Relaxed crystal structures

ZrGa2 (Imma), relaxed in PBEsol:
{"group": "Imma", "cell": {"a": 3.975, "b": 6.556, "c": 7.857}, "sites": [["Zr", "4e", 0, 0.25, 0.5717], ["Ga", "8h", 0, 0.0501, 0.1545]]}

ZrNbGa6 (P4/mmm), relaxed in PBEsol:
{"group": "P4/mmm", "cell": {"a": 3.811, "c": 8.877}, "sites": [["Zr", "1a", 0, 0, 0], ["Nb", "1d", 0.5, 0.5, 0.5], ["Ga", "1c", 0.5, 0.5, 0], ["Ga", "1b", 0, 0, 0.5], ["Ga", "4i", 0, 0.5, 0.2548]]}

ZrCuGa2 (P4/mmm), relaxed in PBEsol:
{"group": "P4/mmm", "cell": {"a": 4.001, "c": 3.916}, "sites": [["Zr", "1a", 0, 0, 0], ["Cu", "1c", 0.5, 0.5, 0], ["Ga", "2e", 0, 0.5, 0.5]]}

MgZrGa2 (P4/mmm), relaxed in PBEsol:
{"group": "P4/mmm", "cell": {"a": 4.198, "c": 3.973}, "sites": [["Zr", "1a", 0, 0, 0], ["Mg", "1c", 0.5, 0.5, 0], ["Ga", "2e", 0, 0.5, 0.5]]}

Zr2Zn3Ga3 (Fmmm), relaxed in r2SCAN:
{"group": "Fmmm", "cell": {"a": 8.152, "b": 7.993, "c": 8.065}, "sites": [["Zr", "8e", 0.25, 0.25, 0], ["Zn", "4a", 0, 0, 0], ["Ga", "4b", 0, 0, 0.5], ["Zn", "8c", 0, 0.25, 0.25], ["Ga", "8d", 0.25, 0, 0.25]]}
